Relaxed structures from a DFT study of the aqueous equilibrium [HfCl(H2O)7]³⁺ + Cl⁻ ⇌ [HfCl2(H2O)5]²⁺ + 2 H2O

They can include metastable forms and fragments. Learned potentials proposed many of the starting structures.

A dissolved species (2 Cl, 12 H, 1 Hf and 6 O atoms, charge +2, singlet), relaxed in B3LYP-D4 in a continuum of water:
21
pbc="F F F"
Hf 0.353 -0.418 -0.036
Cl 1.861 -1.085 -1.89
Cl 0.904 -2.197 1.604
O -1.225 0.425 -1.376
O 2.356 0.169 0.874
O -1.68 -0.914 0.954
O -0.643 -2.197 -1.05
O 1.107 1.602 -0.884
O -0.099 1.135 1.507
H -2.054 -0.044 -1.573
H -1.399 1.378 -1.458
H 2.59 -0.056 1.79
H 2.676 1.069 0.693
H -2.421 -0.293 0.841
H -1.688 -1.193 1.885
H -1.565 -2.394 -0.808
H -0.542 -2.361 -2.002
H 1.339 1.657 -1.826
H 0.617 2.414 -0.666
H 0.514 1.856 1.728
H -1.001 1.449 1.69

A dissolved species (2 Cl, 10 H, 1 Hf and 5 O atoms, charge +2, singlet), relaxed in B3LYP-D4 in a continuum of water:
18
pbc="F F F"
Hf 0.501 0.335 0.191
Cl 2.872 0.717 -0.415
Cl 0.756 1.667 2.192
O -0.904 -0.907 1.472
O 1.544 -1.437 0.973
O -1.544 1.234 -0.028
O -0.14 -1.15 -1.316
O 0.431 1.676 -1.561
H -1.69 2.185 -0.173
H 2.436 -1.74 0.735
H 1.218 1.89 -2.091
H -1.544 -1.49 1.026
H -0.786 -0.928 -2.009
H 1.073 -2.156 1.428
H -1.345 -0.555 2.264
H -0.358 1.835 -2.11
H -0.242 -2.094 -1.105
H -2.278 0.917 0.526

A dissolved species (2 Cl, 12 H, 1 Hf and 6 O atoms, charge +2, singlet), relaxed in B3LYP-D4 in a continuum of water:
21
pbc="F F F"
Hf -0.155 0.512 -0.158
Cl 0.255 1.75 -2.27
Cl -1.472 2.256 1.022
O -1.167 -1.254 0.777
O -0.301 -1.11 -1.805
O -2.252 0.425 -1.049
O 1.755 -0.656 -0.186
O 0.531 0.334 2.047
O 1.511 1.993 0.305
H 2.516 -0.436 0.378
H -0.244 -2.05 -1.558
H -2.455 -0.328 -1.63
H 1.024 -0.457 2.327
H 2.172 2.234 -0.365
H -1.818 -1.799 0.304
H 1.776 -1.614 -0.349
H -0.721 -1.825 1.425
H 0.225 -0.999 -2.614
H 1.971 1.895 1.156
H -0.113 0.526 2.75
H -3.038 0.601 -0.506

A dissolved species with 12 outer waters (2 Cl, 36 H, 1 Hf and 18 O atoms, charge +2, singlet), relaxed in B3LYP-D4 in a continuum of water:
57
pbc="F F F"
Hf 1.356 -0.955 -0.27
Cl 2.665 -1.655 -2.314
Cl 2.074 -2.805 1.283
O -0.359 -0.004 -1.376
O 3.527 -0.505 0.324
O -0.488 -1.349 1.015
O 0.213 -2.646 -1.19
O 2.073 1.042 -1.219
O 1.229 0.622 1.262
H -1.251 -0.448 -1.356
H -0.538 0.945 -1.128
H 3.751 -0.428 1.295
H 3.796 0.333 -0.086
H -1.21 -0.688 1
H -0.357 -1.577 1.977
H -0.645 -2.956 -0.796
H 0.1 -2.716 -2.178
H 2.116 1.182 -2.213
H 1.638 1.828 -0.853
H 1.939 1.285 1.462
H 0.516 0.745 1.947
O -0.664 1.005 3.11
H -0.679 1.868 3.55
H -1.448 0.981 2.51
O -2.513 0.709 1.078
H -3.395 1.001 1.424
H -2.151 1.452 0.548
O -0.994 2.449 -0.504
H -0.309 2.892 0.024
H -1.317 3.12 -1.126
O -0.111 -0.058 -4.183
H -0.249 0.036 -3.214
H -0.878 0.368 -4.595
O 2.159 1.476 -3.836
H 1.972 2.405 -4.039
H 1.36 0.98 -4.133
O -0.294 -1.672 3.669
H -0.376 -0.698 3.758
H 0.616 -1.877 3.934
O -4.939 1.407 2.096
H -4.94 2.262 2.555
H -5.634 1.493 1.423
O -0.272 -2.816 -3.831
H -1.191 -3.097 -3.955
H -0.257 -1.867 -4.096
O -2.875 -0.926 -1.126
H -3.535 -0.633 -1.772
H -2.982 -0.346 -0.335
O 3.094 2.399 2.039
H 3.665 2.824 1.378
H 2.749 3.124 2.585
O -2.252 -3.521 -0.497
H -2.419 -3.688 0.443
H -2.646 -2.636 -0.675
O 4.162 -0.048 2.878
H 3.831 0.874 2.821
H 3.569 -0.491 3.505

A dissolved species with 12 outer waters (2 Cl, 36 H, 1 Hf and 18 O atoms, charge +2, singlet), relaxed in B3LYP-D4 in a continuum of water:
57
pbc="F F F"
Hf 1.131 -1.388 -0.667
Cl 2.273 -2.219 -2.777
Cl 2.593 -2.844 0.805
O -0.901 -0.965 -1.477
O 3.095 -0.287 -0.419
O -0.234 -2.065 1.06
O 0.208 -3.408 -1.145
O 1.241 0.457 -2.053
O 0.696 0.335 0.625
H -1.727 -1.349 -1.093
H -1.108 0.004 -1.616
H 3.46 -0.148 0.508
H 3.045 0.585 -0.843
H -1.033 -1.516 1.15
H 0.182 -2.032 1.962
H -0.709 -3.666 -0.825
H 0.303 -3.717 -2.059
H 1.113 0.312 -3.034
H 0.555 1.126 -1.827
H 1.098 1.25 0.511
H -0.239 0.431 0.951
O 1.798 2.701 0.401
H 2.332 2.81 1.223
H 1.158 3.429 0.408
O 0.666 0.349 -4.654
H 0.377 -0.529 -4.946
H -0.142 0.91 -4.68
O -2.71 2.672 0.28
H -3.662 2.795 0.134
H -2.408 3.502 0.682
O -1.181 1.647 -1.79
H -1.758 2.101 -1.137
H -1.452 1.917 -2.695
O 3.334 2.694 2.694
H 2.841 2.804 3.523
H 4.084 3.307 2.764
O -1.887 0.298 1.431
H -2.243 1.167 1.137
H -1.867 0.296 2.42
O -1.55 2.065 -4.494
H -1.376 2.946 -4.863
H -2.382 1.781 -4.907
O -2.199 -4.104 -0.284
H -2.689 -3.254 -0.21
H -2.691 -4.629 -0.934
O -3.236 -1.544 -0.171
H -4.054 -1.236 -0.588
H -2.985 -0.862 0.494
O -1.541 -0.061 4.107
H -0.729 -0.61 4.024
H -1.277 0.703 4.642
O 4.045 0.099 2.011
H 3.795 1 2.323
H 3.6 -0.516 2.614
O 0.658 -1.72 3.583
H 0.749 -2.513 4.137
H 1.54 -1.313 3.58

A dissolved species with 12 outer waters (2 Cl, 34 H, 1 Hf and 17 O atoms, charge +2, singlet), relaxed in B3LYP-D4 in a continuum of water:
54
pbc="F F F"
Hf 1.28 0.537 0.217
Cl 3.633 1.069 -0.564
Cl 1.5 2.625 1.566
O 0.343 -0.235 2.067
O 2.484 -1.167 0.923
O -0.805 1.103 0.085
O 0.484 -1.094 -0.98
O 0.959 1.557 -1.719
H -1.217 1.942 -0.253
H 3.006 -1.699 0.253
H 1.651 1.745 -2.418
H 0.312 -1.212 2.208
H -0.19 -0.881 -1.675
H 2.009 -1.85 1.464
H -0.5 0.161 2.451
H 0.15 1.244 -2.198
H 0.587 -2.082 -0.853
H -1.54 0.466 0.291
O -2.319 3.144 -0.656
H -2.041 3.79 -1.324
H -2.92 2.512 -1.115
O -2.508 0.581 5.671
H -3.239 -0.029 5.858
H -1.772 0.253 6.212
O -1.721 3.397 2.148
H -2.061 3.398 1.23
H -0.754 3.346 2.032
O 3.599 -1.106 -3.007
H 3.596 -0.331 -2.413
H 2.724 -1.095 -3.425
O 2.617 2.136 -3.707
H 2.094 2.31 -4.506
H 3.218 1.415 -3.959
O 3.544 -2.805 -0.879
H 3.624 -2.294 -1.726
H 4.398 -3.24 -0.736
O 0.776 -2.898 2.089
H 0.712 -3.402 1.245
H 1.006 -3.529 2.787
O -1.13 0.138 -2.758
H -1.214 -0.099 -3.694
H -2.038 0.372 -2.446
O -2.906 -0.393 0.776
H -2.779 -1.354 0.794
H -2.746 -0.077 1.7
O 0.968 -3.644 -0.534
H 1.936 -3.585 -0.72
H 0.613 -4.34 -1.109
O -3.539 0.88 -1.625
H -4.408 0.717 -2.022
H -3.526 0.387 -0.775
O -1.909 0.775 2.998
H -1.919 1.737 2.767
H -2.119 0.703 3.96

A dissolved species with 12 outer waters (2 Cl, 34 H, 1 Hf and 17 O atoms, charge +2, singlet), relaxed in B3LYP-D4 in a continuum of water:
54
pbc="F F F"
Hf 1.774 -0.122 0.368
Cl 4.263 -0.172 -0.167
Cl 2.431 1.243 2.345
O 0.364 -1.068 1.8
O 2.507 -2.19 0.878
O -0.04 1.078 0.292
O 0.894 -1.314 -1.203
O 2.003 1.327 -1.23
H -0.115 2.049 0.092
H 3.397 -2.387 0.543
H 2.844 1.569 -1.718
H -0.271 -1.769 1.476
H 0.167 -0.959 -1.805
H 1.912 -2.941 0.572
H -0.148 -0.527 2.464
H 1.238 1.683 -1.765
H 0.779 -2.295 -1.067
H -0.941 0.816 0.643
O -0.291 2.876 3.166
H -0.774 3.16 2.373
H 0.577 2.585 2.828
O -0.685 3.599 -0.286
H -0.186 4.379 -0.002
H -1.569 3.654 0.151
O -0.086 2.284 -2.601
H 0.087 2.803 -3.401
H -0.43 2.912 -1.924
O -3.122 3.397 0.969
H -3.905 3.631 0.446
H -3.23 3.869 1.81
O 0.786 -3.788 -0.288
H -0.09 -3.737 0.16
H 0.901 -4.688 -0.682
O -1.013 -0.293 -2.669
H -0.783 0.668 -2.718
H -1.089 -0.598 -3.586
O -1.416 -2.866 0.93
H -1.979 -2.351 0.285
H -2.021 -3.232 1.593
O 1.24 -6.225 -1.413
H 1.273 -6.952 -0.771
H 0.575 -6.504 -2.063
O -1.158 0.309 3.526
H -1.257 0.019 4.445
H -0.877 1.258 3.551
O -2.817 -1.273 -0.723
H -2.831 -0.535 -0.073
H -2.235 -0.947 -1.443
O -2.508 0.689 1.173
H -2.824 1.62 1.156
H -2.303 0.482 2.11
O 4.122 2.133 -2.582
H 3.973 2.093 -3.54
H 4.886 1.554 -2.425
